Relaxed surfaces of Bi2O3 (P21/c)

Miller indices refer to the conventional cell with roughly a = 5.9 Å, b = 8.2 Å, c = 7.5 Å, beta = 112.8°. A slab's termination, or an adsorbate's site, needn't be the most stable one. Unless it was free, the lattice is the bulk crystal's, which may come from another functional.

A (102) slab (40 Bi and 60 O atoms), relaxed in r2SCAN:
100
Lattice="8.2243 0 0 0 16.2136 0 0 0 26.0103" pbc="T T F"
Bi 2.494 6.207 7.596
Bi 1.619 14.314 7.596
O 1.793 0.391 7.762
O 2.319 8.497 7.762
Bi 8.041 1.256 7.882
O 3.531 4.22 7.95
Bi 4.295 9.363 7.882
O 0.581 12.327 7.95
O 0.513 3.253 7.97
O 3.599 11.36 7.97
O 7.65 7.492 8.133
O 4.686 15.599 8.133
Bi 3.84 1.237 8.255
Bi 0.272 9.344 8.255
O 4.306 6.8 8.521
O 8.03 14.907 8.521
Bi 5.48 4.579 8.563
Bi 6.856 12.686 8.563
O 5.815 2.438 8.975
O 6.522 10.545 8.975
O 1.612 5.763 9.491
O 2.5 13.869 9.491
Bi 1.626 3.55 9.712
Bi 2.486 11.657 9.712
O 0.135 1.294 9.985
O 3.977 9.4 9.985
Bi 7.77 6.704 10.205
Bi 4.567 14.811 10.205
O 3.684 0.631 10.353
O 0.428 8.738 10.353
O 4.906 4.975 10.575
O 7.43 13.082 10.575
Bi 3.94 6.899 10.814
Bi 0.172 15.006 10.814
O 8.092 3.957 10.956
O 4.244 12.064 10.956
Bi 6.687 2.004 11.085
Bi 5.649 10.111 11.085
O 5.864 7.787 11.244
O 6.472 15.894 11.244
O 2.644 3.111 12.316
O 1.468 11.218 12.316
Bi 2.658 0.897 12.397
O 0.295 6.889 12.443
Bi 1.454 9.004 12.397
O 3.817 14.996 12.443
Bi 4.599 4.005 12.905
Bi 7.738 12.112 12.905
O 7.999 2.095 13.023
O 3.887 6.012 12.987
O 4.337 10.202 13.023
O 0.225 14.118 12.987
Bi 0.487 4.102 13.105
Bi 3.625 12.209 13.105
O 4.407 1.218 13.568
Bi 6.77 7.21 13.614
O 7.929 9.324 13.568
Bi 5.566 15.317 13.614
O 6.756 4.996 13.694
O 5.58 13.102 13.694
O 1.752 0.319 14.766
O 2.36 8.426 14.766
Bi 2.575 6.103 14.925
Bi 1.537 14.21 14.925
O 3.98 4.15 15.055
O 0.132 12.256 15.055
Bi 8.052 1.207 15.196
Bi 4.284 9.314 15.196
O 0.794 3.132 15.435
O 3.318 11.239 15.435
O 7.796 7.475 15.658
O 4.541 15.582 15.658
Bi 3.658 1.403 15.805
Bi 0.455 9.509 15.805
O 4.247 6.813 16.025
O 8.089 14.92 16.025
Bi 5.738 4.557 16.298
Bi 6.599 12.664 16.298
O 5.724 2.344 16.519
O 6.612 10.451 16.519
O 1.702 5.669 17.035
O 2.41 13.776 17.035
Bi 1.368 3.527 17.447
Bi 2.744 11.634 17.447
O 0.194 1.307 17.489
O 3.918 9.413 17.489
Bi 7.952 6.869 17.755
Bi 4.384 14.976 17.755
O 3.538 0.615 17.877
O 0.574 8.722 17.877
O 4.626 4.854 18.041
O 7.711 12.961 18.041
O 7.643 3.887 18.061
Bi 3.929 6.85 18.128
O 4.693 11.994 18.061
Bi 0.183 14.957 18.128
O 5.905 7.716 18.248
O 6.431 15.823 18.248
Bi 6.606 1.899 18.415
Bi 5.731 10.006 18.415

A (111) slab (32 Bi and 48 O atoms), relaxed in r2SCAN:
80
Lattice="10.1029 0 0 4.9951 9.9575 0 0 0 27.1412" pbc="T T F"
O 7.152 7.841 7.231
O 5.383 3.234 7.712
Bi 10.27 8.235 7.71
Bi 3.736 4.384 7.899
O 12.156 7.049 7.853
Bi 6.706 9.646 8.075
O 3.955 0.176 8.23
O 14.409 9.644 8.297
Bi 8.628 1.626 8.411
O 10.512 2.514 8.408
Bi 7.104 6.389 8.885
O 9.308 6.861 9.024
Bi 10.451 4.589 9.066
O 4.547 5.896 9.107
Bi 5.144 1.624 9.277
O 8.438 4.158 9.395
Bi 13.31 7.823 9.372
O 11.257 9.095 9.423
O 3.395 3.054 9.593
O 6.62 8.372 9.858
O 8.478 1.566 10.541
Bi 1.961 1.961 10.892
O 3.977 0.781 11.126
O 10.855 3.936 11.076
O 11.888 6.902 11.057
Bi 10.183 8.132 11.218
O 6 3.248 11.343
O 6.886 6.03 11.322
Bi 8.131 3.443 11.497
Bi 4.985 5.158 11.662
Bi 6.816 8.247 12.111
Bi 13.649 9.866 12.37
O 0.733 0.287 12.518
O 4.874 7.522 12.577
O 2.761 2.683 12.724
Bi 11.781 5.304 12.725
O 11.088 9.493 12.675
Bi 4.881 1.399 12.927
O 9.995 6.484 12.974
O 8.164 1.8 13.289
O 5.226 5.069 13.852
O 3.395 0.384 14.168
Bi 8.509 5.469 14.214
Bi 1.609 1.565 14.416
O 10.629 4.186 14.417
O 7.297 7.333 14.466
O 12.657 6.582 14.623
O 13.511 9.304 14.564
Bi 4.736 6.96 14.771
Bi 11.569 8.579 15.031
Bi 8.405 1.71 15.479
Bi 5.259 3.425 15.644
O 6.504 0.838 15.819
O 7.39 3.621 15.799
Bi 8.202 8.694 15.923
O 9.413 6.088 16.015
O 2.535 2.932 16.065
O 6.497 9.924 16.084
Bi 11.429 4.908 16.249
O 4.912 5.303 16.6
O 11.765 8.454 17.283
O 9.995 3.815 17.548
O 4.952 2.71 17.746
O 7.128 7.731 17.718
Bi 5.075 9.003 17.769
Bi 8.246 5.245 17.864
O 8.843 0.972 18.034
O 4.082 0.007 18.117
Bi 2.939 2.279 18.075
Bi 6.286 0.48 18.257
O 2.878 4.354 18.733
Bi 4.762 5.242 18.73
O 3.976 7.182 18.844
O 9.435 6.693 18.911
Bi 11.679 7.18 19.066
Bi 9.654 2.485 19.242
O 6.229 9.777 19.289
O 8.007 3.634 19.429
Bi 8.115 8.591 19.431
O 11.233 8.985 19.91

A (30-2) slab (48 Bi and 72 O atoms), relaxed in r2SCAN:
120
Lattice="8.2243 0 0 0 20.9716 0 0 0 26.3483" pbc="T T F"
Bi 7.525 5.583 7.462
Bi 4.811 16.069 7.462
O 0.35 3.219 7.937
O 7.057 7.584 7.862
O 3.763 13.705 7.937
O 5.279 18.07 7.862
Bi 2.47 0.654 8.215
Bi 1.643 11.14 8.215
O 2.39 9.243 8.516
O 1.722 19.729 8.516
O 5.99 4.688 8.622
O 6.346 15.174 8.622
O 7.983 10.385 8.719
O 4.353 20.871 8.719
Bi 6.878 2.451 8.774
Bi 5.458 12.937 8.774
O 0.476 5.78 9.184
Bi 4.429 8.756 9.19
O 3.636 16.265 9.184
Bi 7.908 19.242 9.19
Bi 0.053 8.347 9.418
Bi 4.059 18.833 9.418
O 7.781 0.541 9.502
O 4.555 11.027 9.502
Bi 1.543 4.072 9.853
O 3.768 6.595 9.899
Bi 2.569 14.558 9.853
O 0.344 17.08 9.899
O 2.39 1.476 10.176
O 1.722 11.961 10.176
O 7.892 3.059 10.59
Bi 5.496 5.633 10.603
O 6.409 8.203 10.557
O 4.445 13.545 10.59
Bi 6.84 16.119 10.603
O 5.927 18.689 10.557
Bi 4.462 1.376 11.126
Bi 7.874 11.861 11.126
O 3.754 9.059 11.234
O 0.358 19.545 11.234
O 4.505 3.843 11.359
O 7.832 14.329 11.359
Bi 0.286 0.95 11.476
Bi 3.826 11.436 11.476
Bi 2.545 7.292 11.796
O 0.162 9.787 11.785
Bi 1.567 17.778 11.796
O 3.95 20.273 11.785
O 1.529 4.806 11.96
O 2.583 15.292 11.96
O 6.499 0.726 12.393
O 5.837 11.211 12.393
Bi 6.644 8.878 12.595
Bi 5.693 19.364 12.595
O 4.217 6.304 12.662
O 8.119 16.789 12.662
Bi 7.832 4.654 13.016
Bi 4.504 15.14 13.016
O 3.677 1.797 13.059
O 0.435 12.282 13.059
Bi 3.72 4.178 13.332
O 7.789 7.036 13.289
Bi 0.392 14.663 13.332
O 4.547 17.521 13.289
O 0.105 2.529 13.686
O 4.007 13.014 13.686
Bi 1.58 10.44 13.753
Bi 2.532 20.925 13.753
O 2.387 8.107 13.956
O 1.725 18.592 13.956
O 5.641 4.026 14.388
O 6.695 14.512 14.388
Bi 6.657 1.54 14.552
O 8.062 9.531 14.563
Bi 5.68 12.026 14.552
O 4.274 20.016 14.563
Bi 4.398 7.882 14.873
Bi 7.939 18.368 14.873
O 0.393 4.989 14.989
O 3.72 15.475 14.989
O 4.47 10.259 15.115
O 7.866 20.745 15.115
Bi 0.35 7.457 15.222
Bi 3.762 17.942 15.222
Bi 1.384 3.199 15.745
Bi 2.728 13.684 15.745
O 2.297 0.629 15.792
O 3.78 5.773 15.758
O 1.815 11.115 15.792
O 0.333 16.259 15.758
O 6.502 7.357 16.173
O 5.834 17.842 16.173
O 7.881 2.237 16.449
O 4.456 12.723 16.449
Bi 5.655 4.76 16.496
Bi 6.682 15.246 16.496
O 3.669 8.291 16.846
O 0.443 18.777 16.846
Bi 4.165 0.485 16.93
Bi 8.172 10.971 16.93
Bi 0.317 0.076 17.158
O 4.589 3.053 17.164
Bi 3.796 10.562 17.158
O 7.748 13.538 17.164
Bi 2.766 6.381 17.574
O 0.241 8.933 17.63
Bi 1.346 16.867 17.574
O 3.871 19.418 17.63
O 1.878 4.144 17.727
O 2.234 14.63 17.727
O 5.834 10.075 17.833
O 6.502 20.561 17.833
Bi 6.582 8.178 18.133
Bi 5.755 18.664 18.133
O 4.462 5.613 18.412
O 7.875 16.099 18.412
O 2.945 1.248 18.487
O 1.167 11.734 18.487
Bi 3.413 3.249 18.886
Bi 0.699 13.735 18.886

A (21-1) slab (32 Bi and 48 O atoms), relaxed in r2SCAN:
80
Lattice="11.1401 0 0 2.5448 10.8494 0 0 0 25.4956" pbc="T T F"
Bi 10.17 9.038 7.369
O 10.989 7.07 7.552
O 8.376 7.725 7.619
Bi 9.412 5.643 7.669
Bi 4.256 6.236 8.083
O 3.154 8.004 8.301
O 7.896 3.187 8.458
Bi 4.867 0.641 8.643
O 4.772 3.624 8.647
O 10.867 4.203 8.626
O 6.298 9.664 8.643
O 11.686 9.492 8.781
Bi 9.865 2.391 8.947
O 9.044 10.038 9.089
O 5.738 6.689 9.51
Bi 12.584 7.624 9.46
Bi 7.433 8.101 9.504
O 3.019 5.596 9.647
O 8.944 5.935 9.701
Bi 2.818 3.447 9.856
Bi 6.463 3.753 9.87
O 3.372 1.011 10.136
O 11.402 1.193 10.303
Bi 4.292 10.302 10.269
O 6.111 1.646 10.403
Bi 10.498 10.698 10.716
O 9.661 3.168 10.972
Bi 10.535 5.167 10.979
O 2.681 8.421 11.183
O 10.966 8.646 11.391
O 4.237 3.49 11.474
O 5.761 8.869 11.621
O 1.449 3.682 11.812
Bi 4.655 7.048 11.801
Bi 4.789 1.501 12.247
O 8.959 10.341 12.197
Bi 11.15 1.78 12.299
O 1.473 0.021 12.382
Bi 8.806 8.211 12.605
O 9.34 0.458 12.691
O 9.414 5.581 12.805
Bi 12.492 8.677 12.891
O 6.14 6.018 13.114
Bi 7.604 4.259 13.197
Bi 2.824 4.538 13.248
O 12.339 6.548 13.299
O 6.164 2.357 13.683
Bi 5.503 9.84 13.695
O 4.397 8.02 13.875
O 3.376 2.549 14.022
O 10.332 8.243 14.104
O 7.478 8.468 14.313
Bi 8.218 0.872 14.517
O 9.093 2.872 14.523
Bi 10.8 6.19 14.779
O 1.502 4.393 15.093
O 7.351 4.847 15.192
Bi 5.866 6.587 15.226
O 4.242 5.029 15.36
Bi 1.15 2.286 15.625
Bi 4.795 2.592 15.639
O 9.81 0.105 15.794
O 4.594 0.443 15.849
Bi 2.725 8.788 15.991
Bi 8.714 9.265 16.036
O 4.42 10.2 15.986
O 12.254 6.851 16.407
Bi 8.888 3.648 16.549
O 9.612 7.397 16.715
O 2.842 2.415 16.849
O 7.886 1.836 16.87
Bi 2.746 5.398 16.852
O 3.86 7.224 16.853
O 10.857 2.852 17.037
O 7.004 8.884 17.194
Bi 5.902 10.652 17.413
Bi 9.341 0.396 17.826
O 12.923 9.164 17.876
O 10.31 9.818 17.944
Bi 11.129 7.851 18.127

A (211) slab (40 Bi and 60 O atoms), relaxed in r2SCAN:
100
Lattice="11.1401 0 0 0.5385 13.8777 0 0 0 26.4363" pbc="T T F"
Bi 6.059 1.205 7.243
O 4.794 2.972 7.519
O 10.851 2.437 8.015
O 7.562 2.53 7.959
O 4.252 0.476 8.498
Bi 10.742 4.388 8.492
Bi 3.769 12.354 8.455
O 7.497 13.871 8.779
Bi 5.755 4.152 8.948
Bi 2.712 1.991 8.988
O 1.208 7.09 9.039
O 2.285 13.759 9.034
Bi 9.096 1.504 9.137
O 4.659 6.023 9.139
O 7.59 6.399 9.412
Bi 1.411 9.214 9.41
O 1.289 4.237 9.73
Bi 5.939 7.62 9.799
O 5.412 11.909 9.785
O 10.813 12.294 9.79
O 9.46 3.654 10.042
O 2.799 11.199 10.073
O 4.385 3.102 10.246
Bi 2.351 6.037 10.413
Bi 9.352 7.226 10.357
Bi 6.34 13.714 10.532
O 10.922 9.286 10.755
Bi 1.212 13.137 10.887
O 7.685 1.844 11.043
O 2.59 8.493 11.01
O 7.97 8.635 11.026
O 2.373 1.591 11.134
Bi 9.503 11.145 11.052
O 10.677 1.114 11.172
Bi 7.851 4.074 11.488
Bi 4.376 10.62 11.507
O 8.001 12.924 11.723
O 5.784 7.154 11.846
Bi 0.785 2.762 11.962
O 8.988 6.054 12.134
O 0.893 6.479 12.066
Bi 4.338 2.404 12.33
O 4.74 12.505 12.439
O 10.737 12.056 12.545
Bi 8.546 0.765 12.67
Bi 1.148 8.462 12.8
O 2.829 3.689 12.986
O 5.655 4.063 12.995
Bi 7.304 8.117 13.105
O 8.827 3.312 13.207
O 2.851 10.566 13.229
Bi 4.375 5.761 13.332
O 6.024 9.815 13.441
O 8.849 10.189 13.451
Bi 10.53 5.416 13.637
Bi 3.133 13.113 13.766
O 0.941 1.822 13.891
O 6.938 1.373 13.997
Bi 7.341 11.474 14.106
O 2.691 7.823 14.303
O 10.786 7.399 14.37
Bi 10.894 11.116 14.474
O 5.895 6.723 14.591
O 3.678 0.954 14.714
Bi 7.303 3.258 14.93
Bi 3.827 9.803 14.949
O 9.306 12.286 15.302
O 1.001 12.764 15.265
Bi 2.175 2.732 15.384
O 3.708 5.243 15.41
O 9.089 5.384 15.426
O 3.994 12.034 15.393
Bi 10.466 0.741 15.549
O 0.756 4.592 15.682
Bi 5.339 0.164 15.904
Bi 9.327 7.841 16.023
Bi 2.326 6.651 16.08
O 7.294 10.775 16.191
O 8.88 2.679 16.364
O 2.219 10.224 16.395
O 0.866 1.584 16.646
Bi 5.739 6.258 16.637
O 6.266 1.969 16.652
O 10.389 9.641 16.707
Bi 10.268 4.664 17.027
O 4.088 7.479 17.025
O 7.02 7.854 17.297
Bi 2.583 12.374 17.3
O 9.394 0.119 17.403
O 10.471 6.788 17.397
Bi 8.967 11.886 17.449
Bi 5.923 9.726 17.488
O 4.182 0.007 17.658
Bi 0.937 9.49 17.945
O 7.426 13.402 17.939
Bi 7.909 1.523 17.981
O 0.827 11.44 18.422
O 4.117 11.348 18.477
O 6.884 10.906 18.917
Bi 5.62 12.673 19.194

A (101) slab (24 Bi and 36 O atoms), relaxed in r2SCAN:
60
Lattice="8.2243 0 0 0 11.1911 0 0 0 26.1707" pbc="T T F"
Bi 2.186 7.764 7.503
O 2.489 9.859 7.746
O 0.127 8.599 8.122
Bi 4.529 10.33 8.233
O 4.149 7.86 8.454
O 3.851 1.117 8.769
O 0.422 2.142 8.797
Bi 1.594 3.896 8.986
Bi 0.566 10.433 9.048
O 1.725 6.64 9.28
O 6.712 0.042 9.456
Bi 6.765 2.157 9.782
Bi 7.924 7.143 10.028
O 0.018 4.559 10.21
O 4.807 5.436 10.206
O 4.133 9.996 10.307
Bi 3.925 7.317 10.526
Bi 2.976 1.011 10.651
O 2.602 3.224 10.71
O 0.451 9.145 10.786
O 5.896 8.024 11.309
O 4.768 1.206 11.678
O 7.713 2.108 11.701
Bi 5.777 10.281 11.656
Bi 4.612 4.182 11.866
O 0.278 6.82 12.233
Bi 0.308 3.986 12.296
O 6.628 4.803 12.818
Bi 1.541 8.792 12.793
O 3.791 5.855 12.853
O 4.433 9.947 13.318
Bi 6.683 7.01 13.378
O 1.597 10.999 13.353
Bi 7.916 0.626 13.875
O 7.947 8.982 13.938
Bi 3.612 0.429 14.305
O 0.511 2.503 14.47
O 3.456 3.405 14.493
Bi 2.447 5.521 14.514
O 2.328 7.779 14.861
O 7.773 6.657 15.385
O 5.622 1.387 15.46
Bi 5.248 3.6 15.52
Bi 4.299 8.486 15.644
O 4.091 5.806 15.864
O 8.206 0.053 15.961
O 3.417 10.367 15.965
Bi 0.3 8.66 16.143
Bi 1.459 2.454 16.389
O 1.512 4.57 16.715
O 6.499 9.162 16.891
Bi 7.658 5.37 17.122
Bi 6.631 0.715 17.185
O 7.803 2.47 17.373
O 4.373 3.495 17.402
O 4.075 7.942 17.717
Bi 3.696 5.472 17.938
O 8.097 7.204 18.049
O 5.735 5.943 18.425
Bi 6.038 8.039 18.668

A (101) slab (40 Bi and 60 O atoms), relaxed in r2SCAN:
100
Lattice="8.2243 0 0 0 11.1911 0 0 0 33.4281" pbc="T T F"
Bi 2.204 7.841 7.506
O 2.484 9.953 7.793
O 0.142 8.61 8.1
Bi 4.517 10.418 8.337
O 4.138 7.955 8.483
O 0.516 2.179 8.791
O 3.928 1.218 8.946
Bi 1.663 3.977 9.029
Bi 0.531 10.435 9.054
O 1.714 6.626 9.244
O 6.702 0.098 9.519
Bi 6.864 2.241 9.723
Bi 7.925 7.097 10.034
O 0.017 4.561 10.194
O 4.889 5.488 10.167
O 4.058 10.082 10.413
Bi 3.937 7.303 10.542
Bi 2.828 1.045 10.711
O 2.6 3.286 10.8
O 0.444 9.134 10.775
O 5.871 8.099 11.313
O 7.703 2.15 11.678
Bi 5.751 10.243 11.718
Bi 4.678 4.162 11.826
O 4.436 1.169 12.07
O 0.292 6.764 12.187
Bi 0.347 3.992 12.364
O 3.843 5.873 12.734
Bi 1.598 8.898 12.714
O 6.651 4.758 12.951
O 1.645 11.054 13.135
Bi 6.785 6.989 13.428
O 4.531 9.971 13.526
Bi 7.933 0.654 13.805
O 8.018 8.978 13.857
Bi 3.767 0.685 14.181
O 3.803 3.479 14.237
O 0.441 2.571 14.36
Bi 2.656 5.532 14.499
O 2.466 7.822 14.812
O 5.739 1.403 15.016
Bi 5.565 3.57 15.362
O 7.82 6.666 15.395
Bi 4.43 8.506 15.519
O 4.333 5.78 15.776
O 0.212 0.187 15.903
Bi 0.354 8.55 16.07
O 3.676 10.431 16.16
Bi 1.548 2.363 16.313
O 1.63 4.51 16.715
O 6.595 9.323 16.713
Bi 6.676 0.279 17.115
O 4.548 3.403 17.268
Bi 7.87 5.283 17.358
O 8.013 2.456 17.525
O 3.891 8.053 17.652
Bi 3.794 5.328 17.909
O 0.404 7.168 18.033
Bi 2.659 10.263 18.066
O 2.485 1.239 18.412
O 5.758 6.012 18.616
Bi 5.568 8.301 18.929
O 7.784 0.071 19.068
Bi 4.457 1.958 19.247
O 4.421 10.354 19.191
Bi 0.292 1.988 19.624
O 0.206 4.855 19.571
O 3.694 3.863 19.902
Bi 1.44 6.844 20.001
O 6.579 2.779 20.293
O 1.573 9.076 20.477
Bi 6.626 4.936 20.714
O 4.381 7.96 20.694
Bi 7.878 9.841 21.064
O 7.933 7.07 21.242
O 3.788 1.473 21.358
Bi 3.546 9.672 21.603
O 0.521 0.493 21.75
Bi 2.474 3.59 21.71
O 2.353 5.734 22.115
O 5.624 10.548 22.628
Bi 5.396 1.597 22.717
O 7.78 4.7 22.653
Bi 4.288 6.531 22.886
O 4.166 3.751 23.015
O 8.207 9.273 23.234
O 3.336 8.345 23.261
Bi 0.3 6.737 23.394
Bi 1.36 0.402 23.705
O 1.522 2.544 23.909
O 6.511 7.208 24.185
Bi 7.693 3.399 24.374
Bi 6.561 9.856 24.399
O 4.296 1.424 24.482
O 7.708 0.463 24.637
O 4.086 5.879 24.945
Bi 3.707 3.416 25.091
O 8.082 5.223 25.328
O 5.74 3.88 25.635
Bi 6.02 5.993 25.922

A (011) slab (16 Bi and 24 O atoms), relaxed in r2SCAN:
40
Lattice="5.8677 0 0 -2.9268 10.7488 0 0 0 24.9221" pbc="T T F"
O 2.607 2.968 7.299
O -0.285 1.629 7.708
Bi 0.703 3.497 7.94
O 3.981 6.645 8.098
Bi 2.138 7.583 8.188
Bi 3.663 1.655 8.541
O 1.097 6.043 9.153
O 0.01 8.639 9.611
Bi -1.975 10.379 9.586
O 4.328 3.266 9.774
O 1.294 2.905 9.934
Bi -0.836 6.705 9.939
O 2.955 8.459 9.969
O 5.015 0.367 10.461
Bi 2.361 4.567 11.061
O -0.921 10.569 11.411
Bi -0.538 2.617 11.519
Bi 0.918 9.438 11.478
O 0.416 4.57 11.985
O 3.303 3.139 12.415
O -0.362 7.61 12.507
O 2.525 6.179 12.937
Bi 2.023 1.311 13.444
Bi 3.479 8.131 13.403
O 3.862 0.18 13.511
Bi 0.579 6.182 13.862
O -2.074 10.382 14.461
O -0.014 2.29 14.953
Bi 3.777 4.044 14.983
O 1.647 7.843 14.988
O -1.387 7.483 15.148
Bi 4.916 0.37 15.336
O 2.931 2.11 15.311
O 1.844 4.706 15.769
Bi -0.722 9.094 16.381
Bi 0.803 3.165 16.734
O -1.04 4.104 16.825
Bi 2.237 7.252 16.982
O 3.226 9.12 17.214
O 0.334 7.78 17.623
